Relaxed structures from a DFT study of La on Zr's site in HfZrO4 (Pc); polar orthorhombic phase, Hf and Zr in alternate (001) planes

They can include metastable forms, forms that only their symmetry keeps from distorting, and reference structures, such as a clean host or a free molecule. Many lattices were held, and may come from another functional. Learned potentials proposed many of the starting structures, and made any amorphous part.

A supercell with the defect (24 Hf, 1 La, 96 O and 23 Zr atoms, net moment 1 μB), relaxed in HSE06:
144
Lattice="-5.2731 -10.1022 5.0861 -5.25 5.0511 -10.1482 5.2808 -5.0511 -10.1641" pbc="T T T"
Zr -0.122 -1.179 -17.763
O -1.391 -4.849 -16.486
O -1.378 0.198 -16.488
O -0.691 -2.189 -15.936
Hf -2.43 -6.23 -15.237
Hf 0.199 -3.88 -15.231
Hf -2.421 -1.18 -15.232
O -3.809 -5.241 -13.976
O -1.184 -4.872 -13.974
O -3.815 -0.169 -13.986
O -1.184 0.178 -13.974
O -4.553 -7.929 -13.407
O -1.92 -7.237 -13.442
O -4.544 -2.87 -13.424
O 0.714 -2.877 -13.425
O -1.925 -2.163 -13.41
Zr -2.772 -8.919 -12.677
Zr -5.402 -6.241 -12.68
Zr -0.154 -6.246 -12.677
Zr -2.769 -3.881 -12.703
Zr 2.496 -3.865 -12.688
Zr -0.134 -1.187 -12.696
Zr -2.777 1.217 -12.718
O -4.037 -0.166 -11.453
O -4.026 -10.285 -11.398
O -1.399 -9.928 -11.413
O -4.027 -5.215 -11.447
O 1.242 -5.245 -11.423
O -1.403 -4.869 -11.428
O 3.87 -4.854 -11.408
O -1.389 0.218 -11.433
O -3.346 -7.909 -10.863
O -0.725 -7.26 -10.883
O -5.979 -7.245 -10.862
O -3.332 -2.857 -10.856
O 1.926 -2.853 -10.882
O -6.003 -2.2 -10.913
O -0.729 -2.197 -10.892
O -3.349 2.205 -10.901
Hf -2.494 -1.117 -10.293
Hf 0.192 -8.928 -10.167
Hf 2.835 -6.227 -10.15
Hf -5.092 -3.882 -10.158
Hf 0.207 -3.884 -10.187
Hf -2.444 -11.276 -10.146
Hf -5.071 -8.92 -10.133
Hf -2.447 -6.23 -10.139
Hf -5.078 1.189 -10.146
O -3.92 -5.312 -8.952
O -1.084 -4.976 -8.961
O -3.822 -10.289 -8.882
O -1.196 -9.917 -8.895
O 1.487 -5.21 -8.9
O 4.095 -4.872 -8.891
O -6.483 -4.837 -8.876
O -3.83 -0.12 -8.947
O -6.473 0.204 -8.888
O -1.189 0.183 -8.858
O -4.647 -2.767 -8.451
O 0.714 -7.937 -8.362
O -7.174 -7.218 -8.352
O 0.646 -2.887 -8.354
O -1.875 -1.72 -8.397
O -1.925 -12.281 -8.346
O -4.568 -7.953 -8.308
O -1.936 -7.227 -8.331
O 3.344 -7.219 -8.337
O -7.241 -2.141 -8.332
O -4.554 2.189 -8.337
Zr -0.15 -11.28 -7.613
Zr -2.772 -8.922 -7.613
Zr 2.481 -8.915 -7.621
Zr -0.114 -6.267 -7.6
Zr -5.389 -6.209 -7.611
Zr -8.042 -3.856 -7.585
Zr 2.502 -3.879 -7.62
La -2.673 -3.743 -7.586
Zr -5.449 -1.16 -7.617
Zr -2.793 1.172 -7.592
Zr -0.013 -1.158 -7.546
O -4.035 -10.294 -6.32
O 1.233 -10.288 -6.348
O -1.407 -9.939 -6.339
O -4.056 -5.258 -6.272
O -9.299 -5.226 -6.306
O 1.281 -5.245 -6.349
O -1.273 -4.98 -6.252
O -6.674 -4.878 -6.321
O -4.029 -0.19 -6.346
O -1.357 0.204 -6.31
O -0.786 -2.267 -5.881
O -0.714 -12.296 -5.787
O -3.348 -7.922 -5.78
O 1.918 -7.907 -5.804
O -5.983 -7.254 -5.781
O -0.729 -7.318 -5.806
O -8.621 -2.856 -5.772
O 1.88 -2.815 -5.838
O -6.003 -2.207 -5.813
O -3.347 2.187 -5.786
O -3.414 -2.807 -5.535
Hf 0.188 -13.974 -5.067
Hf -2.437 -11.281 -5.073
Hf -5.043 -8.898 -5.092
Hf 0.193 -8.944 -5.073
Hf -7.709 -6.235 -5.06
Hf -2.442 -6.232 -5.062
Hf 0.198 -3.907 -5.084
Hf -5.097 -3.875 -5.024
Hf -2.432 -1.144 -5.026
O -3.807 -10.282 -3.788
O -1.19 -9.925 -3.808
O -3.833 -5.254 -3.779
O -9.085 -5.235 -3.79
O -6.473 -4.895 -3.787
O -1.207 -4.857 -3.788
O -3.836 -0.175 -3.806
O -1.19 0.188 -3.79
O -1.945 -12.281 -3.271
O -4.57 -7.95 -3.262
O -7.186 -7.265 -3.267
O -1.934 -7.231 -3.281
O 0.705 -2.852 -3.301
O -4.613 -2.918 -3.16
O -1.922 -2.148 -3.225
Zr -2.767 -8.901 -2.517
Zr -5.418 -6.242 -2.518
Zr -0.175 -6.239 -2.543
Zr -2.793 -3.857 -2.53
Zr -0.143 -1.174 -2.511
O -1.41 -9.924 -1.254
O -1.41 -4.853 -1.251
O -4.009 -10.254 -1.207
O -4.042 -5.235 -1.246
O -3.367 -7.887 -0.721
O -5.987 -7.231 -0.696
O -3.342 -2.862 -0.688
O -0.709 -2.171 -0.697
Hf -2.447 -11.267 0.024
Hf -5.089 -8.897 0.037
Hf -2.466 -6.211 0.003
O -3.839 -10.276 1.288
O -3.854 -5.233 1.265
O -4.583 -7.924 1.832
